Relaxed point defects in Cs2NaSbCl6 (Fm-3m)

Each is one defect in a periodic cell, named by the atoms that it adds and removes. Nearby atoms may have rearranged, and its site needn't be the most stable one. Unless it was free, the lattice is the bulk crystal's, which may come from another functional.

One interstitial H atom (Cl30Cs10HNa5Sb5, charge +1), loosely relaxed in r2SCAN+rVV10:
51
Lattice="0 10.6752 0 -10.6752 5.3376 -5.3376 -5.3376 5.3376 10.6752" pbc="T T T"
Cl -10.591 10.684 -2.74
Cl -10.589 15.956 -2.667
Cl -5.355 10.747 -2.633
Cs -7.966 13.362 -2.515
Cs -7.831 8.035 -2.42
Cl -10.687 7.983 -0.064
Cl -13.284 15.98 -0.057
Cl -2.528 4.825 0.037
Na -5.21 5.343 0.013
Cl -7.986 5.433 0.038
Cl -5.063 8.043 0.014
Na -0.179 10.42 0.004
Na -10.657 10.683 -0.02
Sb -5.321 10.72 0.04
Cl -10.548 13.383 -0.008
Sb -10.611 16.029 -0.031
Cl -0.549 7.713 0.054
Cl -7.943 10.575 0.055
Cl -2.7 11.033 0.064
Cl -5.521 13.311 0.079
Cs -13.204 13.406 2.412
Cs -13.298 18.713 2.437
Cs -7.959 7.993 2.644
Cs -8.012 13.418 2.646
Cl -10.676 16.052 2.606
Cl -5.328 5.391 2.729
Cl -10.606 10.734 2.707
Cl -5.363 10.654 2.656
Cs -2.712 2.651 2.807
Cs -2.761 8 2.826
Cl -10.413 8.125 5.268
Cl -13.467 10.313 5.258
Sb -10.59 10.715 5.315
Cl -8.104 10.92 5.317
H -14.155 11.808 5.291
Cl -15.045 13.009 5.321
Cl -10.944 13.356 5.344
Cl -5.325 13.39 5.277
Cl -8.005 15.928 5.287
Sb -15.974 16.014 5.331
Na -10.777 16.081 5.321
Cl -13.456 16.695 5.286
Sb -5.387 5.331 5.351
Cl -2.701 5.397 5.358
Cl -5.457 7.997 5.426
Na -5.319 10.685 5.355
Cs -8.04 7.958 7.937
Cs -8.117 13.42 7.906
Cl -5.414 5.212 8.001
Cl -10.597 10.665 7.965
Cl -5.392 10.8 8.051

One interstitial H atom (Cl30Cs10HNa5Sb5, charge -1), loosely relaxed in r2SCAN+rVV10:
51
Lattice="0 10.6752 0 -10.6752 5.3376 -5.3376 -5.3376 5.3376 10.6752" pbc="T T T"
Cl -10.265 5.642 -2.775
Cl -10.737 10.755 -2.712
Cl -5.294 10.699 -2.638
Cs -7.977 13.421 -2.589
Cs -7.951 8.049 -2.517
H -12.047 14.744 -1.387
Sb -10.997 15.7 -0.321
Cl -7.986 5.224 -0.052
Cl -10.759 8.014 -0.11
Cl -5.312 8.001 -0.061
Na -5.399 5.294 -0.018
Cl -2.68 5.277 -0.015
Sb -0.024 5.354 -0.012
Cl -0.051 7.996 -0.002
Na -10.676 10.605 -0.018
Cl -2.654 10.644 0.022
Cl -7.921 10.659 0
Sb -5.3 10.668 0.009
Cl -5.253 13.27 0.007
Cl -10.41 13.23 0.292
Cl -13.453 16.328 0.38
Cs -8.285 7.732 2.401
Cs -2.895 7.768 2.461
Cl -5.234 10.667 2.632
Cs -2.588 2.676 2.746
Cl -5.362 5.301 2.695
Cl -10.601 10.621 2.709
Cs -13.262 13.432 2.702
Cs -8.019 13.505 2.695
Cl -10.749 15.934 2.714
Cs -13.167 18.719 2.713
Cl -13.281 10.688 5.222
Cl -2.715 5.398 5.344
Cl -5.293 8 5.348
Na -15.981 10.687 5.316
Sb -10.647 10.667 5.33
Cl -8.027 10.672 5.347
Na -5.359 10.688 5.316
Cl -5.426 13.413 5.347
Na -10.704 16.002 5.31
Sb -5.348 5.367 5.354
Cl -10.677 8.033 5.407
Cl -10.646 13.303 5.399
Cl -13.419 16.028 5.39
Cl -7.985 16.084 5.382
Cl -5.354 5.354 7.968
Cs -8 8.017 7.983
Cl -10.63 10.653 7.968
Cl -5.446 10.713 8.043
Cs -8.007 13.345 7.985
Cl -5.354 8.067 10.589

One interstitial H atom (Cl30Cs10HNa5Sb5, atomic moments summing to 0.5 μB), loosely relaxed in r2SCAN+rVV10:
51
Lattice="0 10.6752 0 -10.6752 5.3376 -5.3376 -5.3376 5.3376 10.6752" pbc="T T T"
Cl -10.615 10.501 -2.688
Cl -5.326 10.815 -2.624
Cs -8.135 13.228 -2.634
Cl -10.543 16.208 -2.624
Cs -7.79 8.121 -2.389
Cl -10.576 13.388 -0.092
Cl -2.637 4.906 0.029
Sb -0.018 5.171 -0.007
Na -5.258 5.374 -0.01
Cl -8.006 5.491 0.043
Cl -5.077 8.082 0.022
Cl -0.706 8.12 0.047
Na -0.198 10.582 0.019
Na -10.658 10.693 -0.015
Sb -5.297 10.822 0.035
Cl -2.725 11.375 0.049
Cl -5.709 13.343 0.024
Sb -10.614 16.074 -0.03
Cl -10.712 7.99 0.119
Cl -7.941 10.59 0.109
Cs -13.227 13.482 2.35
Cs -7.92 8.015 2.624
Cl -5.322 10.78 2.648
Cl -10.652 16.002 2.63
Cs -13.415 18.585 2.568
Cl -5.368 5.323 2.704
Cs -2.712 7.957 2.739
Cl -10.698 10.74 2.697
Cs -8.08 13.404 2.677
Cs -2.684 2.763 2.859
Cl -10.338 8.059 5.218
Cl -2.618 10.679 5.219
Cl -5.456 8.013 5.276
Cl -13.347 9.944 5.31
Sb -10.655 10.63 5.31
Na -5.339 10.707 5.339
Cl -8.104 10.875 5.282
H -13.984 11.668 5.315
Cl -14.716 12.848 5.323
Cl -7.991 15.897 5.335
Na -10.732 16.012 5.34
Cl -13.39 16.293 5.299
Sb -5.377 5.354 5.353
Cl -2.704 5.409 5.362
Cl -10.93 13.292 5.367
Cl -5.317 13.406 5.371
Cs -7.992 8.071 7.88
Cl -5.35 5.418 7.97
Cl -10.644 10.607 7.955
Cl -5.371 10.629 8.002
Cs -8.053 13.342 7.976
